Relaxed structures from a DFT study of interstitial H near the interface of amorphous HfO2 on amorphous InGaZnO4

They can include metastable forms and reference structures, such as a clean host or a free molecule. Learned potentials proposed many of the starting structures, and made any amorphous part.

A periodic cell (Ga20HHf40In20O160Zn20, charge -1), relaxed in r2SCAN:
261
Lattice="11 0 0 0 11 0 0 0 26.3517" pbc="T T T"
O 7.883 1.079 0.05
O 6.059 8.42 0.118
In 1.727 9.335 0.247
O 4.38 5.728 0.436
O 5.194 0.097 0.453
Ga 0.861 4.383 0.693
O 3.442 8.285 0.674
In 9.536 2.189 0.895
O 10.361 5.626 0.852
Zn 5.262 2.038 0.982
O 0.205 7.987 1.13
O 7.642 9.822 1.533
Zn 6.975 7.518 1.605
O 7.18 5.455 1.695
In 4.852 9.591 1.823
In 1.878 1.074 1.904
O 1.838 5.425 1.948
In 9.701 9.583 1.882
O 0.743 10.322 1.852
O 0.757 2.877 1.953
Zn 7.292 0.627 2.105
O 3.663 2.183 2.15
Ga 9.001 5.556 2.219
In 3.651 6.62 2.22
O 6.639 2.442 2.331
O 8.781 7.495 2.314
Ga 0.67 6.819 2.495
O 9.237 3.706 2.587
O 9.267 0.903 2.681
Zn 2.971 3.811 2.843
O 5.36 7.776 2.795
O 3.213 10.492 2.811
Zn 6.227 4.212 2.937
O 1.998 7.881 3.146
O 4.526 4.896 3.449
O 5.856 10.878 3.399
O 10.462 5.967 3.631
Ga 1.642 9.676 3.595
Zn 4.255 0.99 3.681
In 0.101 3.871 3.759
Zn 8.233 2.487 3.866
O 10.322 9.319 3.95
O 1.224 0.655 4.086
O 1.993 4.066 4.497
O 7.673 6.006 4.528
In 9.116 7.63 4.544
In 10.208 0.386 4.652
In 5.773 7.185 4.766
O 3.66 6.804 4.938
Ga 6.805 10.383 4.872
O 6.798 3.294 4.977
O 7.268 8.656 4.997
O 10.07 2.699 5.12
O 8.171 0.641 5.267
O 3.785 1.819 5.339
O 2.117 9.512 5.443
In 3.639 4.767 5.545
Ga 7.267 4.82 5.879
Zn 5.486 2.146 6.033
In 2.05 0.704 6.098
Ga 2.963 8.012 6.091
O 5.921 0.081 6.336
O 5.634 5.597 6.302
O 9.861 7.6 6.521
O 10.994 10.853 6.575
O 4.714 8.463 6.722
Ga 10.648 3.108 6.849
Zn 0.363 8.882 6.846
Ga 7.802 0.975 7.103
O 1.309 2.392 7.125
O 1.765 7.432 7.329
O 0.024 4.845 7.356
O 8.317 4.903 7.386
Ga 4.816 10.131 7.493
O 3.299 4.538 7.579
Ga 9.716 6.145 7.596
O 6.532 2.252 7.654
Zn 5.519 6.948 7.728
O 9.279 2.181 7.778
O 3.114 10.805 7.812
Zn 1.716 5.614 8.03
O 8.487 10.62 8.142
In 10.364 0.431 8.644
O 7.188 7.246 8.663
Zn 1.995 2.417 8.912
In 7.799 3.472 8.908
O 0.572 9.45 8.875
H 1.017 0.933 9.037
O 5.769 10.405 9.014
Ga 4.19 4.502 9.279
O 4.512 6.414 9.266
In 7.554 9.159 9.251
Ga 2.309 10.038 9.345
Zn 5.47 1.363 9.38
O 10.25 6.618 9.356
O 3.911 2.599 9.456
O 3.642 8.857 9.922
O 6.083 4.465 9.986
O 2.376 5.37 10.058
Ga 10.89 8.256 10.095
O 7.093 1.997 10.26
Ga 3.148 7.114 10.52
O 9.004 3.936 10.558
In 6.328 6.58 10.554
O 9.255 8.969 10.595
O 9.824 0.977 10.691
O 1.417 2.655 10.797
Ga 9.649 5.631 10.815
O 2.227 0.024 10.86
O 1.393 7.858 11.11
O 6.46 8.757 11.069
Ga 4.851 9.782 11.096
O 5.117 0.606 11.297
In 7.929 0.546 11.422
In 3.349 1.719 11.511
Ga 1.735 4.299 11.549
Zn 0.492 0.447 11.566
O 8.188 6.39 11.619
Zn 6.668 3.329 11.684
O 0.032 5.061 11.877
O 4.529 6.709 11.867
O 3.577 3.867 11.97
In 9.781 3.008 12.323
In 8.676 8.435 12.587
O 0.035 9.783 12.614
O 4.257 9.345 12.804
O 7.832 2.112 12.919
Ga 4.428 5.18 12.858
Ga 1.034 8.252 12.982
O 6.167 4.504 13.133
O 7.913 10.43 13.122
O 10.878 1.517 13.235
O 10.406 7.307 13.314
O 2.846 1.058 13.443
O 1.368 3.866 13.531
O 2.027 6.64 13.457
Zn 5.599 8.235 13.484
Zn 7.813 5.721 13.631
O 7.283 7.572 13.832
O 9.442 4.455 13.92
Hf 0.268 5.578 14.068
Zn 10.323 10.719 14.053
Zn 3.327 10.284 14.159
Hf 1.513 2.108 14.449
Hf 7.428 0.924 14.669
O 4.24 5.459 14.693
O 1.851 8.83 14.716
O 5.682 2.233 15.111
Hf 2.99 7.087 15.252
O 4.729 8.15 15.316
Hf 5.679 4.213 15.379
O 9.002 10.869 15.44
O 0.714 0.287 15.54
O 7.378 5.145 15.584
O 8.485 2.328 15.731
O 1.679 5.582 15.841
O 10.229 5.963 15.843
O 6.091 10.806 15.76
O 2.932 2.607 15.883
O 0.168 2.791 15.921
O 3.385 10.664 16.085
Hf 9.184 4.25 16.15
Hf 4.521 1.237 16.535
Hf 10.061 1.17 16.597
Hf 1.319 9.7 16.718
Hf 5.809 9.017 16.776
O 7.497 8.043 16.936
O 2.386 7.826 17.124
O 10.784 8.238 17.11
O 5.427 4.312 17.334
Hf 0.58 6.381 17.402
Hf 1.772 3.354 17.464
O 10.874 4.326 17.646
O 10.478 10.589 17.842
O 8.304 4.64 17.928
O 5.067 7.4 17.931
O 5.848 1.473 18.045
Hf 9.036 8.761 18.134
Hf 6.734 6.109 18.164
O 9.331 1.983 18.305
O 3.472 2.289 18.289
O 2.246 10.25 18.359
O 5.098 9.92 18.537
O 1.026 1.946 18.609
O 2.103 5.148 18.551
O 7.956 10.405 18.576
Hf 3.536 8.499 19.02
Hf 5.218 3.225 19.146
O 8.108 7.197 19.203
Hf 9.805 3.798 19.291
O 10.584 6.138 19.302
Hf 9.655 0.43 19.646
Hf 2.549 0.845 19.678
O 5.832 5.308 19.715
O 1.666 7.785 19.703
Hf 6.3 0.25 19.751
O 9.974 8.919 19.98
O 6.843 2.524 20.159
O 4.559 1.274 20.381
Hf 1.375 5.776 20.357
O 8.617 4.804 20.525
O 0.501 0.178 20.612
O 2.989 9.936 20.623
O 0.415 4.038 20.701
O 4.26 7.607 20.668
O 9.676 2.222 20.762
O 4.164 3.834 20.786
O 8.098 0.184 20.933
Hf 9.258 6.715 20.903
Hf 0.789 9.132 21.043
O 2.26 2.007 21.372
O 5.979 9.927 21.451
Hf 4.669 5.725 21.592
Hf 7.538 3.557 21.735
O 0.158 7.032 21.749
Hf 0.37 2.256 21.867
O 7.905 7.843 21.863
O 2.541 5.932 21.977
Hf 4.121 2.339 22.314
O 6.51 5.214 22.288
Hf 4.179 9.232 22.258
Hf 7.894 9.792 22.403
O 2.075 8.694 22.608
O 10.07 9.563 22.573
O 4.021 0.234 22.839
O 6.156 2.435 22.865
O 8.954 5.65 22.85
O 5.086 7.394 23.093
O 4.147 4.3 23.207
O 8.711 2.909 23.258
O 0.601 0.832 23.448
Hf 1.532 6.964 23.444
O 0.403 3.418 23.508
Hf 7.246 6.739 23.558
O 8.513 0.13 24.012
O 7.24 8.78 24.12
O 3.255 2.133 24.291
Hf 9.681 4.445 24.345
Hf 10.396 10.433 24.378
O 3.965 9.278 24.51
O 6.117 0.329 24.558
Hf 7.306 2.016 24.575
O 0.095 6.039 24.595
O 2.957 6.352 24.696
Hf 4.119 0.255 24.867
O 5.893 5.853 24.888
O 0.613 8.648 24.892
Hf 1.194 2.082 24.996
Hf 3.999 4.366 25.173
O 8.488 6.38 25.245
Hf 4.584 7.432 25.324
O 8.222 3.639 25.601
O 5.567 3.08 25.712
Hf 7.267 10.051 25.794
O 10.79 0.828 25.919
O 10.735 3.362 25.909
Hf 10.154 7.299 25.864
O 9.296 9.272 25.903
O 2.249 3.719 25.991
O 2.375 0.4 26.106
Zn 6.835 4.843 26.259

A periodic cell (Ga20HHf40In20O160Zn20, charge -1), relaxed in r2SCAN:
261
Lattice="11 0 0 0 11 0 0 0 26.3517" pbc="T T T"
O 7.903 1.081 0.062
O 6.065 8.437 0.075
In 1.722 9.356 0.246
O 4.388 5.75 0.344
O 5.179 0.136 0.47
O 3.45 8.309 0.606
Ga 0.885 4.328 0.726
In 9.598 2.141 0.917
O 10.402 5.606 0.863
Zn 5.217 2.053 1.031
O 0.227 7.966 1.121
O 7.65 9.806 1.514
O 7.242 5.49 1.567
Zn 6.987 7.542 1.576
In 4.855 9.601 1.807
O 0.725 10.32 1.839
In 9.703 9.54 1.874
In 1.903 1.058 1.97
O 0.704 2.801 1.95
O 1.853 5.344 1.999
Zn 7.274 0.622 2.104
In 3.633 6.648 2.086
Ga 9.02 5.528 2.221
O 3.675 2.179 2.301
O 8.791 7.47 2.304
O 6.61 2.469 2.397
Ga 0.677 6.77 2.481
O 9.249 3.686 2.61
O 9.234 0.899 2.676
Zn 6.189 4.292 2.675
O 5.348 7.789 2.744
O 3.187 10.431 2.805
Zn 3.11 3.863 3.025
O 2.028 7.833 3.093
O 4.617 5.115 3.273
O 5.876 10.843 3.404
O 10.477 5.936 3.634
Ga 1.607 9.601 3.594
Zn 4.226 0.865 3.777
Zn 8.18 2.506 3.836
In 0.135 3.837 3.783
O 10.314 9.258 3.927
O 1.2 0.552 4.107
O 7.668 5.857 4.442
In 9.071 7.567 4.52
In 10.17 0.352 4.608
O 2.009 3.961 4.605
In 5.707 6.996 4.652
Ga 6.812 10.277 4.877
O 7.195 8.518 4.956
O 3.595 6.707 5.081
O 10.249 2.613 5.192
H 4.672 3.444 5.186
O 8.193 0.505 5.256
O 7.09 3.058 5.3
O 1.983 9.333 5.459
O 3.768 1.226 5.559
In 3.608 4.738 5.766
Ga 7.289 4.758 5.891
Zn 5.34 2.221 6.104
In 1.938 0.509 6.155
Ga 2.959 7.964 6.215
O 6.033 0.004 6.392
O 5.715 5.64 6.355
O 9.869 7.503 6.478
O 10.913 10.717 6.534
O 4.684 8.478 6.776
Zn 0.34 8.777 6.797
Ga 10.608 3.056 6.949
Ga 7.678 0.99 7.042
O 8.302 4.921 7.448
O 0.039 4.771 7.455
O 1.758 7.451 7.509
Ga 4.804 10.173 7.479
Ga 9.723 6.101 7.616
O 0.943 1.91 7.663
O 9.143 2.182 7.744
Zn 5.564 6.999 7.733
O 6.37 2.202 7.772
O 3.151 4.49 7.76
O 3.055 10.659 7.787
Zn 1.653 5.648 8.222
O 8.401 10.665 8.155
In 10.347 0.424 8.474
O 7.195 7.291 8.724
In 7.752 3.45 8.915
O 0.528 9.572 8.893
O 5.655 10.389 9.097
Zn 2.011 2.292 9.185
O 4.502 6.45 9.292
In 7.505 9.222 9.274
Ga 2.317 9.971 9.334
Ga 4.165 4.543 9.361
O 10.244 6.685 9.355
Zn 5.481 1.381 9.46
O 3.912 2.669 9.615
O 6.065 4.476 10.066
Ga 10.846 8.355 10.106
O 3.6 8.894 10.069
O 2.386 5.423 10.221
O 2.142 0.466 10.347
O 7.154 1.969 10.306
O 10.062 0.982 10.452
O 8.984 3.977 10.584
In 6.316 6.599 10.564
Ga 3.142 7.15 10.597
O 9.225 9.058 10.635
Ga 9.603 5.693 10.791
O 1.321 2.769 10.98
O 1.348 7.922 11.097
O 6.468 8.776 11.132
Ga 4.902 9.857 11.103
In 8.271 0.636 11.364
O 5.079 0.677 11.367
Zn 0.623 0.636 11.58
In 3.387 1.824 11.599
O 8.162 6.434 11.647
Zn 6.739 3.339 11.714
Ga 1.693 4.407 11.704
O 10.962 5.206 11.931
O 4.548 6.748 11.929
O 3.498 3.899 12.185
In 9.835 3.223 12.426
In 8.539 8.449 12.567
O 0.254 9.969 12.579
O 4.201 9.415 12.785
O 7.912 2.167 12.903
Ga 4.467 5.214 12.908
Ga 1.027 8.343 12.973
O 8.06 10.51 13.051
O 10.759 1.577 13.227
O 6.192 4.524 13.179
O 2.637 1.017 13.356
O 1.989 6.7 13.448
O 10.363 7.495 13.378
Zn 5.487 8.227 13.453
O 1.18 3.937 13.614
Zn 7.757 5.795 13.723
O 7.19 7.622 13.871
O 9.372 4.593 13.998
Zn 10.235 10.729 13.954
Hf 0.197 5.736 14.131
Zn 3.278 10.321 14.159
Hf 1.418 2.13 14.47
Hf 7.41 0.981 14.626
O 4.248 5.514 14.736
O 1.834 8.864 14.74
O 5.646 2.263 15.07
Hf 2.975 7.139 15.258
O 4.695 8.217 15.309
Hf 5.673 4.242 15.401
O 8.953 10.886 15.406
O 0.665 0.329 15.522
O 8.42 2.366 15.725
O 7.337 5.224 15.708
O 6.077 10.838 15.719
O 1.636 5.664 15.829
O 2.874 2.622 15.851
O 0.082 2.806 15.937
O 10.185 6.027 15.92
O 3.345 10.735 16.062
Hf 9.192 4.269 16.199
Hf 4.519 1.268 16.522
Hf 9.997 1.164 16.57
Hf 5.837 9.04 16.748
Hf 1.31 9.752 16.707
O 7.521 8.064 16.909
O 2.403 7.863 17.13
O 10.805 8.274 17.118
O 5.373 4.279 17.333
Hf 0.601 6.428 17.441
Hf 1.77 3.366 17.477
O 10.892 4.353 17.651
O 10.488 10.615 17.818
O 5.097 7.41 17.893
O 5.86 1.481 18.027
O 8.313 4.608 17.967
Hf 6.759 6.11 18.116
Hf 9.042 8.769 18.12
O 9.333 1.987 18.298
O 3.474 2.284 18.262
O 2.251 10.279 18.347
O 2.124 5.156 18.546
O 5.11 9.931 18.5
O 7.965 10.417 18.55
O 1.028 2.002 18.664
Hf 3.556 8.51 18.992
Hf 5.227 3.225 19.144
O 8.133 7.187 19.171
Hf 9.843 3.78 19.299
O 10.601 6.144 19.309
Hf 9.683 0.427 19.638
Hf 6.322 0.262 19.73
Hf 2.567 0.856 19.675
O 5.854 5.303 19.676
O 1.674 7.785 19.673
O 9.985 8.954 19.957
O 6.854 2.515 20.159
O 4.572 1.285 20.362
Hf 1.399 5.776 20.364
O 8.65 4.785 20.527
O 0.529 0.178 20.604
O 4.276 7.606 20.63
O 3.013 9.94 20.599
O 0.436 4.049 20.723
O 9.713 2.208 20.751
O 4.169 3.845 20.771
O 8.118 0.188 20.913
Hf 9.274 6.698 20.889
Hf 0.806 9.133 21.019
O 2.284 2.009 21.377
O 5.999 9.934 21.422
Hf 4.692 5.736 21.565
Hf 7.552 3.55 21.728
O 0.173 7.041 21.733
O 7.923 7.844 21.829
Hf 0.395 2.247 21.871
O 2.567 5.953 21.967
Hf 4.196 9.25 22.236
Hf 4.142 2.348 22.308
O 6.535 5.222 22.255
Hf 7.916 9.789 22.377
O 2.088 8.713 22.584
O 10.081 9.566 22.551
O 4.056 0.25 22.825
O 8.981 5.65 22.837
O 6.181 2.44 22.879
O 5.104 7.412 23.054
O 8.755 2.889 23.221
O 4.17 4.302 23.188
O 0.628 0.82 23.442
Hf 1.542 6.985 23.434
O 0.439 3.408 23.51
Hf 7.283 6.741 23.532
O 8.531 0.132 24.004
O 7.274 8.78 24.094
O 3.275 2.135 24.279
Hf 9.722 4.424 24.32
Hf 10.418 10.418 24.361
O 3.983 9.295 24.469
O 6.138 0.321 24.571
Hf 7.353 1.992 24.563
O 0.116 6.031 24.578
O 2.969 6.364 24.657
O 5.919 5.868 24.827
Hf 4.139 0.263 24.863
O 0.631 8.641 24.876
Hf 1.218 2.063 25.005
Hf 4.005 4.36 25.157
O 8.513 6.377 25.229
Hf 4.606 7.443 25.259
O 8.243 3.628 25.543
O 5.561 3.093 25.753
Hf 7.3 10.041 25.781
O 10.805 0.799 25.899
O 10.749 3.343 25.906
Hf 10.181 7.275 25.857
O 9.317 9.253 25.887
O 2.27 3.697 26.002
O 2.396 0.416 26.112
Zn 6.88 4.853 26.155

A periodic cell (Ga20HHf40In20O160Zn20, net moment 1 μB), relaxed in r2SCAN:
261
Lattice="11 0 0 0 11 0 0 0 26.3517" pbc="T T T"
O 7.873 1.04 0.061
O 6.067 8.396 0.106
In 1.736 9.323 0.223
O 4.384 5.719 0.444
O 5.184 0.096 0.46
Ga 0.899 4.34 0.73
O 3.449 8.277 0.667
In 9.528 2.183 0.881
O 10.434 5.623 0.936
Zn 5.27 2.031 0.987
O 0.23 7.982 1.107
O 7.638 9.769 1.534
Zn 7.023 7.53 1.612
O 7.224 5.449 1.696
In 4.851 9.573 1.803
O 0.755 10.311 1.84
In 1.897 1.045 1.904
In 9.712 9.581 1.852
O 0.79 2.848 1.998
O 1.876 5.345 2.032
Zn 7.289 0.605 2.058
O 3.689 2.146 2.203
In 3.658 6.643 2.213
Ga 9.027 5.513 2.282
O 8.839 7.465 2.332
O 6.643 2.446 2.352
Ga 0.648 6.761 2.45
O 9.265 0.854 2.636
O 9.265 3.661 2.656
Zn 3.031 3.827 2.806
O 5.394 7.78 2.789
O 3.199 10.432 2.847
Zn 6.214 4.248 2.895
O 1.977 7.828 3.115
O 4.531 4.937 3.449
O 5.862 10.879 3.372
Ga 1.579 9.607 3.574
Zn 4.249 0.905 3.668
O 10.518 5.905 3.679
Zn 8.141 2.491 3.837
In 0.187 3.827 3.816
O 10.372 9.314 3.919
O 1.221 0.624 4.122
O 7.695 6.039 4.52
In 9.156 7.637 4.534
In 10.168 0.399 4.59
O 2.176 3.772 4.623
In 5.823 7.275 4.771
O 3.679 6.888 4.928
Ga 6.824 10.441 4.854
H 2.99 2.546 5.049
O 6.749 3.345 5
O 7.332 8.729 5.012
O 8.139 0.752 5.237
O 10.236 2.647 5.213
O 3.622 1.782 5.358
O 2.021 9.414 5.447
In 3.727 4.917 5.564
Ga 7.289 4.869 5.882
Zn 5.433 2.243 6.032
O 5.816 0.197 6.226
In 1.893 0.506 6.157
Ga 3.002 8.032 6.154
O 5.678 5.696 6.316
O 9.917 7.521 6.492
O 10.878 10.721 6.515
O 4.769 8.508 6.705
Zn 0.372 8.782 6.82
Ga 10.635 3.067 6.97
Ga 7.748 1.056 7.095
O 0.098 4.781 7.425
O 8.347 4.908 7.393
O 1.838 7.44 7.429
Ga 4.863 10.189 7.452
O 0.978 1.904 7.637
O 3.311 4.511 7.572
Ga 9.773 6.102 7.606
O 6.446 2.289 7.689
O 3.112 10.725 7.718
O 9.185 2.202 7.791
Zn 5.561 7.016 7.76
O 8.415 10.626 8.044
Zn 1.76 5.611 8.116
In 10.357 0.397 8.482
O 7.207 7.287 8.711
O 0.584 9.548 8.849
In 7.774 3.509 8.94
O 5.746 10.447 9.008
Zn 2.013 2.266 9.19
Ga 4.201 4.541 9.275
O 4.505 6.459 9.267
O 10.269 6.678 9.345
In 7.547 9.22 9.269
Ga 2.367 9.996 9.287
Zn 5.483 1.401 9.442
O 3.922 2.677 9.56
O 6.082 4.494 10.029
O 3.648 8.913 10.015
O 2.402 5.393 10.122
Ga 10.891 8.34 10.091
O 2.144 0.466 10.315
O 7.15 1.985 10.278
O 10.056 0.944 10.445
O 9.016 3.98 10.596
In 6.328 6.611 10.574
Ga 3.152 7.144 10.552
O 9.266 9.045 10.61
Ga 9.631 5.7 10.797
O 1.332 2.754 10.97
O 1.397 7.915 11.083
O 6.475 8.795 11.099
Ga 4.901 9.842 11.138
O 5.063 0.665 11.319
In 8.249 0.641 11.367
Zn 0.626 0.617 11.577
In 3.39 1.836 11.592
O 8.182 6.442 11.637
Zn 6.738 3.341 11.718
Ga 1.703 4.41 11.654
O 0.001 5.217 11.921
O 4.541 6.75 11.893
O 3.497 3.916 12.152
In 9.848 3.216 12.443
In 8.583 8.449 12.565
O 0.276 9.95 12.577
O 4.215 9.407 12.81
O 7.909 2.163 12.897
Ga 4.46 5.23 12.898
Ga 1.055 8.328 12.976
O 8.071 10.501 13.052
O 10.773 1.559 13.221
O 6.185 4.533 13.159
O 2.649 1.012 13.346
O 10.39 7.483 13.372
O 2.011 6.693 13.456
Zn 5.515 8.248 13.502
O 1.186 3.919 13.603
Zn 7.765 5.789 13.718
O 7.215 7.621 13.854
O 9.388 4.593 13.991
Zn 10.259 10.718 13.962
Hf 0.222 5.719 14.134
Zn 3.271 10.32 14.176
Hf 1.429 2.124 14.472
Hf 7.423 0.968 14.638
O 4.256 5.515 14.729
O 1.846 8.856 14.753
O 5.657 2.258 15.073
Hf 2.985 7.132 15.276
O 4.708 8.21 15.336
Hf 5.673 4.237 15.403
O 8.97 10.88 15.41
O 0.674 0.316 15.532
O 8.435 2.357 15.729
O 7.346 5.203 15.687
O 6.09 10.83 15.731
O 1.647 5.652 15.838
O 2.881 2.617 15.854
O 0.095 2.797 15.94
O 10.197 6.015 15.918
O 3.354 10.729 16.078
Hf 9.192 4.266 16.202
Hf 4.523 1.266 16.526
Hf 10.008 1.157 16.584
Hf 1.306 9.734 16.722
Hf 5.838 9.041 16.78
O 7.517 8.053 16.93
O 2.401 7.85 17.147
O 10.803 8.259 17.137
O 5.381 4.274 17.339
Hf 1.766 3.352 17.483
Hf 0.6 6.411 17.451
O 10.886 4.34 17.66
O 10.479 10.603 17.838
O 5.091 7.402 17.918
O 5.851 1.466 18.039
O 8.31 4.614 17.972
Hf 6.749 6.105 18.147
Hf 9.041 8.755 18.141
O 9.333 1.987 18.31
O 3.47 2.277 18.27
O 2.248 10.258 18.361
O 5.103 9.918 18.532
O 2.117 5.141 18.56
O 7.959 10.404 18.57
O 1.027 1.975 18.66
Hf 3.546 8.494 19.014
Hf 5.217 3.213 19.151
O 8.121 7.179 19.196
Hf 9.829 3.79 19.312
O 10.593 6.12 19.328
Hf 9.664 0.43 19.648
Hf 2.558 0.84 19.681
O 5.846 5.287 19.701
O 1.668 7.767 19.694
Hf 6.309 0.248 19.75
O 9.98 8.909 19.984
O 6.844 2.497 20.16
O 4.559 1.269 20.375
Hf 1.393 5.761 20.379
O 0.506 0.169 20.618
O 8.642 4.786 20.559
O 2.995 9.921 20.62
O 0.433 4.028 20.729
O 4.269 7.592 20.662
O 9.683 2.212 20.775
O 4.164 3.828 20.791
O 8.108 0.172 20.931
Hf 9.267 6.704 20.913
Hf 0.799 9.119 21.04
O 2.272 1.992 21.384
O 5.986 9.918 21.447
Hf 4.685 5.714 21.588
Hf 7.537 3.528 21.73
O 0.172 7.02 21.759
Hf 0.383 2.233 21.872
O 7.897 7.825 21.857
O 2.56 5.927 21.991
Hf 4.125 2.329 22.318
O 6.526 5.196 22.287
Hf 4.185 9.218 22.253
Hf 7.9 9.775 22.394
O 2.085 8.683 22.606
O 10.072 9.55 22.57
O 4.03 0.218 22.837
O 6.161 2.408 22.872
O 8.976 5.664 22.881
O 5.101 7.379 23.096
O 4.163 4.285 23.214
O 8.702 2.907 23.269
O 0.617 0.812 23.454
O 0.405 3.394 23.523
Hf 1.539 6.957 23.453
Hf 7.26 6.717 23.561
O 8.517 0.116 24.013
O 7.273 8.75 24.121
O 3.26 2.115 24.29
Hf 9.7 4.418 24.349
Hf 10.401 10.42 24.368
O 3.964 9.261 24.512
O 6.124 0.293 24.559
Hf 7.302 1.99 24.581
O 0.107 6.016 24.615
O 2.964 6.334 24.703
Hf 4.125 0.239 24.861
O 5.903 5.826 24.89
O 0.613 8.628 24.877
Hf 1.206 2.067 25.003
Hf 4.026 4.35 25.18
O 8.496 6.325 25.291
Hf 4.592 7.414 25.316
O 8.264 3.582 25.64
O 5.586 3.052 25.711
Hf 7.276 10.016 25.785
O 10.786 0.823 25.916
O 10.765 3.364 25.935
Hf 10.165 7.276 25.87
O 9.308 9.251 25.905
O 2.288 3.682 26.027
O 2.382 0.389 26.11
Zn 6.917 4.866 26.241
